Relaxed point defects in Ba4As2Te (I-42d)

Each is one defect in a periodic cell, named by the atoms that it adds and removes. Nearby atoms may have rearranged, and its site needn't be the most stable one. Unless it was free, the lattice is the bulk crystal's, which may come from another functional.

As in place of one Te atom (As33Ba64Te15, charge -1), relaxed in r2SCAN+rVV10:
112
Lattice="10.1051 -10.1051 10.0459 10.1051 10.1051 10.0459 -10.1051 -10.1051 10.0459" pbc="T T T"
As 0.001 0 0.001
Ba -0.719 -1.735 3.099
As 2.54 -1.31 3.777
Ba 4.306 1.766 4.379
Te -5.053 -5.053 5.023
Te 5.052 -5.053 5.025
Te 5.054 5.053 5.023
Ba 1.765 -4.311 5.674
As -1.298 -2.522 6.265
Ba 1.762 -0.73 6.874
Te 5.05 -0.003 7.539
Ba -5.821 -6.801 8.199
Ba 4.317 -6.829 8.198
Ba 5.797 -3.287 8.193
Ba 4.308 3.282 8.194
As -2.534 -6.356 8.786
As 7.559 -6.344 8.779
As 2.525 -3.741 8.791
As 7.557 3.721 8.791
Ba 0.726 -6.817 9.39
Ba -0.733 -3.283 9.385
Ba 9.399 -3.325 9.386
Ba 9.436 6.99 9.429
Te 0 0 10.049
Te 0 -10.105 10.053
Ba -3.323 -9.397 10.711
Ba 6.993 -9.432 10.67
Ba 3.282 -0.735 10.714
Ba 6.819 0.731 10.706
As -6.342 -7.561 11.318
As 3.721 -7.557 11.307
As 6.357 -2.531 11.312
As 3.742 2.524 11.308
Ba -3.289 -5.794 11.904
Ba 6.798 -5.813 11.897
Ba 3.281 -4.31 11.906
Ba 6.828 4.32 11.898
Te 10.095 -5.061 12.554
Te -0.004 -5.049 12.557
Te 10.115 5.061 12.554
Ba 10.825 -8.37 13.145
Ba -0.73 -11.876 13.213
Ba 0.73 -8.334 13.212
Ba -0.733 -1.763 13.225
Ba 9.363 -1.77 13.209
Ba 10.848 1.77 13.208
As 2.53 -11.408 13.817
As -2.529 -8.803 13.817
As 7.565 -8.796 13.823
As 2.52 -1.298 13.834
As 12.628 -1.307 13.816
As 7.583 1.306 13.817
Ba -4.317 -11.869 14.408
Ba 5.8 -11.871 14.424
Ba 4.317 -8.341 14.408
Ba 5.778 -1.765 14.423
Ba 4.315 1.765 14.424
Ba 14.433 1.765 14.423
Te 5.054 -5.052 15.071
Ba 1.765 -14.421 15.737
Ba -1.764 -5.79 15.736
Ba 8.34 -5.795 15.719
Ba 1.768 -4.302 15.72
Ba 11.873 -4.324 15.721
Ba 8.337 4.324 15.72
As -1.301 -12.636 16.326
As 1.303 -7.574 16.326
As 11.405 -7.583 16.31
As -1.308 -2.542 16.321
As 8.8 -2.525 16.325
As 11.413 2.525 16.325
Ba 1.769 -10.832 16.93
Ba -1.769 -9.378 16.931
Ba 8.343 -9.374 16.92
Ba 11.873 -0.739 16.933
Ba 8.337 0.739 16.933
Ba 1.735 -0.715 16.999
Te 5.055 -10.102 17.586
Te 5.045 0.008 17.586
Te 15.166 -0.008 17.586
Ba 5.798 -13.387 18.239
Ba 4.308 -6.819 18.24
Ba 5.789 -3.276 18.244
Ba 15.927 -3.304 18.244
As 2.549 -13.827 18.837
As 7.581 -6.365 18.837
As 2.547 -3.762 18.826
As 12.64 -3.75 18.832
Ba 0.706 -6.779 19.432
Ba 10.838 -6.822 19.431
Ba 9.379 -3.288 19.436
Ba 0.67 -17.095 19.474
Te 0 -10.105 20.09
Ba 3.114 -0.674 20.716
Ba 3.286 -10.837 20.75
Ba 6.823 -9.37 20.759
Ba 13.429 -0.708 20.755
As 6.365 -12.629 21.354
As 3.75 -7.574 21.358
As 6.387 -2.548 21.353
As 16.45 -2.545 21.364
Ba 3.277 -14.425 21.944
Ba 3.307 -4.292 21.944
Ba 6.824 -5.795 21.951
Ba 13.394 -4.31 21.95
Te 10.11 -5.057 22.603
Ba 10.839 -8.343 23.27
As 7.586 -8.808 23.879
Ba 5.791 -11.87 24.469
Ba 8.338 -5.804 25.765
As 11.416 -7.564 26.366
Ba 8.371 -9.391 27.045
